Relaxed structures from a DFT study of Ti7Cl16 (Pnnm)

They can include metastable forms and reference structures, such as a clean host or a free molecule. Learned potentials proposed many of the starting structures, and made any amorphous part.

A crystal (Ti7Cl16), relaxed in rev-vdW-DF2:
{"group": "Pnnm", "cell": {"a": 9.846, "b": 14.103, "c": 6.803}, "sites": [["Cl", "4g", 0.2221, 0.2676, 0.5], ["Cl", "4g", 0.225, 0.2469, 0], ["Cl", "4g", 0.239, 0.0004, 0.5], ["Cl", "4g", 0.2454, 0.0123, 0], ["Cl", "8h", 0.0105, 0.8715, 0.2472], ["Cl", "8h", 0.0124, 0.6223, 0.2503], ["Ti", "2a", 0, 0, 0], ["Ti", "4g", 0.0434, 0.7332, 0], ["Ti", "8h", 0.2488, 0.6329, 0.208]]}

A crystal (Ti7Cl16), relaxed in rev-vdW-DF2:
{"group": "Pnnm", "cell": {"a": 9.869, "b": 14.228, "c": 6.787}, "sites": [["Cl", "4g", 0.2287, 0.2478, 0], ["Cl", "4g", 0.2288, 0.2698, 0.5], ["Cl", "4g", 0.2404, 0.0022, 0.5], ["Cl", "4g", 0.2462, 0.0151, 0], ["Cl", "8h", 0.0064, 0.8694, 0.2493], ["Cl", "8h", 0.0107, 0.6232, 0.2508], ["Ti", "2a", 0, 0, 0], ["Ti", "4g", 0.0368, 0.735, 0], ["Ti", "8h", 0.2464, 0.6343, 0.2057]]}
